Relaxed crystal structures

Ca3Sb2 (P-3m1), relaxed in HSE06:
{"group": "P-3m1", "cell": {"a": 5.12, "c": 7.511}, "sites": [["Ca", "1a", 0, 0, 0], ["Ca", "2d", "1/3", "2/3", 0.6589], ["Sb", "2d", "1/3", "2/3", 0.2236]]}

Ca3Sb2 (P312), relaxed in HSE06:
{"group": "P312", "cell": {"a": 9.231, "c": 6.744}, "sites": [["Ca", "1d", "1/3", "2/3", 0.5], ["Ca", "1e", "2/3", "1/3", 0], ["Ca", "1f", "2/3", "1/3", 0.5], ["Ca", "6l", 0.2866, -0.0107, 0.2344], ["Sb", "6l", 0.6409, 0.0114, 0.2574]]}

Ca2MgAs2 (Cmc21), relaxed in HSE06:
{"group": "Cmc2_1", "cell": {"a": 4.298, "b": 16.268, "c": 7.277}, "sites": [["Ca", "4a", 0, 0.2984, 0.535], ["Ca", "4a", 0, 0.465, 0.1951], ["Mg", "4a", 0, 0.0975, 0.352], ["As", "4a", 0, 0.0616, -0.012], ["As", "4a", 0, 0.3235, -0.0545]]}

LiCa4GaAs4 (Cm), relaxed in r2SCAN:
{"group": "Cm", "cell": {"a": 15.965, "b": 4.209, "c": 7.191, "beta": 89.73}, "sites": [["Ca", "2a", 0.297, 0, 0.54], ["Ca", "2a", 0.7067, 0, 0.0291], ["Ca", "2a", 0.4595, 0, 0.1877], ["Ca", "2a", 0.5213, 0, 0.7127], ["Ga", "2a", 0.0862, 0, 0.3435], ["Li", "2a", 0.8981, 0, 0.858], ["As", "2a", 0.0656, 0, -0.0026], ["As", "2a", 0.9383, 0, 0.4855], ["As", "2a", 0.3254, 0, 0.9323], ["As", "2a", 0.6649, 0, 0.4489]]}

NaCa4AlAs4 (Cm), relaxed in HSE06:
{"group": "Cm", "cell": {"a": 16.116, "b": 4.279, "c": 7.7, "beta": 91.41}, "sites": [["Ca", "2a", 0.295, 0, 0.54], ["Ca", "2a", 0.6961, 0, 0.0511], ["Ca", "2a", 0.4556, 0, 0.2001], ["Na", "2a", 0.5478, 0, 0.6966], ["Al", "2a", 0.0864, 0, 0.3542], ["Ca", "2a", 0.9079, 0, 0.8452], ["As", "2a", 0.0632, 0, 0.0337], ["As", "2a", 0.9401, 0, 0.4759], ["As", "2a", 0.31, 0, 0.9387], ["As", "2a", 0.6684, 0, 0.4365]]}

LiCa4GaAs4 (P21), relaxed in r2SCAN:
{"group": "P2_1", "cell": {"a": 8.468, "b": 7.159, "c": 8.224, "beta": 104.83}, "sites": [["Ca", "2a", 0.9013, 0.535, 0.5925], ["Ca", "2a", 0.3945, 0.5326, 0.5903], ["Ca", "2a", 0.9885, 0.202, 0.9429], ["Ca", "2a", 0.4826, 0.199, 0.9381], ["Ga", "2a", 0.7964, 0.3515, 0.1913], ["Li", "2a", 0.2981, 0.3577, 0.1873], ["As", "2a", 0.7824, -0.0033, 0.1369], ["As", "2a", 0.2809, 0.9851, 0.118], ["As", "2a", 0.9219, 0.9421, 0.6641], ["As", "2a", 0.4086, 0.941, 0.6551]]}

LiCa4GaAs4 (P21), relaxed in HSE06:
{"group": "P2_1", "cell": {"a": 8.479, "b": 7.184, "c": 8.237, "beta": 104.79}, "sites": [["Ca", "2a", 0.9011, 0.535, 0.5921], ["Ca", "2a", 0.3946, 0.5326, 0.5901], ["Ca", "2a", 0.9885, 0.2011, 0.9428], ["Ca", "2a", 0.4826, 0.198, 0.9378], ["Ga", "2a", 0.7963, 0.3506, 0.1911], ["Li", "2a", 0.2978, 0.3563, 0.1862], ["As", "2a", 0.7824, -0.0035, 0.1373], ["As", "2a", 0.2808, 0.9841, 0.1173], ["As", "2a", 0.9217, 0.9407, 0.6646], ["As", "2a", 0.409, 0.9395, 0.6555]]}

LiCa4AlAs4 (P21), relaxed in r2SCAN:
{"group": "P2_1", "cell": {"a": 8.471, "b": 7.198, "c": 8.207, "beta": 104.79}, "sites": [["Ca", "2a", 0.9004, 0.5372, 0.5939], ["Ca", "2a", 0.3947, 0.535, 0.5885], ["Ca", "2a", 0.9906, 0.2033, 0.9402], ["Ca", "2a", 0.4797, 0.201, 0.9359], ["Al", "2a", 0.7969, 0.3517, 0.1922], ["Li", "2a", 0.298, 0.3586, 0.1875], ["As", "2a", 0.7822, 0.0028, 0.1366], ["As", "2a", 0.2799, 0.9845, 0.1143], ["As", "2a", 0.923, 0.9407, 0.6641], ["As", "2a", 0.4078, 0.94, 0.656]]}

LiCa4InAs4 (P21), relaxed in r2SCAN:
{"group": "P2_1", "cell": {"a": 8.559, "b": 7.211, "c": 8.412, "beta": 104.73}, "sites": [["Ca", "2a", 0.8995, 0.535, 0.5958], ["Ca", "2a", 0.3993, 0.5313, 0.5983], ["Ca", "2a", 0.9838, 0.1936, 0.9351], ["Ca", "2a", 0.484, 0.1915, 0.933], ["In", "2a", 0.7993, 0.3509, 0.1988], ["Li", "2a", 0.2982, 0.353, 0.1911], ["As", "2a", 0.7822, 0.9818, 0.1319], ["As", "2a", 0.2809, 0.9863, 0.1201], ["As", "2a", 0.9076, 0.9494, 0.6492], ["As", "2a", 0.416, 0.9469, 0.6447]]}

Ca4MgHgAs4 (P21), relaxed in r2SCAN:
{"group": "P2_1", "cell": {"a": 8.578, "b": 7.219, "c": 8.471, "beta": 104.68}, "sites": [["Ca", "2a", 0.9018, 0.535, 0.5941], ["Ca", "2a", 0.3963, 0.5366, 0.6041], ["Ca", "2a", 0.9799, 0.1908, 0.9326], ["Ca", "2a", 0.486, 0.1898, 0.9316], ["Hg", "2a", 0.7974, 0.3511, 0.1934], ["Mg", "2a", 0.3003, 0.3516, 0.1994], ["As", "2a", 0.7801, 0.9733, 0.1198], ["As", "2a", 0.2832, 0.9885, 0.133], ["As", "2a", 0.9062, 0.9543, 0.6422], ["As", "2a", 0.4146, 0.9552, 0.6396]]}

Ca2CdAs2 (Pnma), relaxed in HSE06:
{"group": "Pnma", "cell": {"a": 7.193, "b": 4.31, "c": 16.65}, "sites": [["Ca", "4c", 0.2117, 0.25, 0.9469], ["Ca", "4c", 0.5533, 0.25, 0.7825], ["Cd", "4c", 0.111, 0.25, 0.1514], ["As", "4c", 0.736, 0.25, 0.187], ["As", "4c", 0.777, 0.25, 0.9292]]}
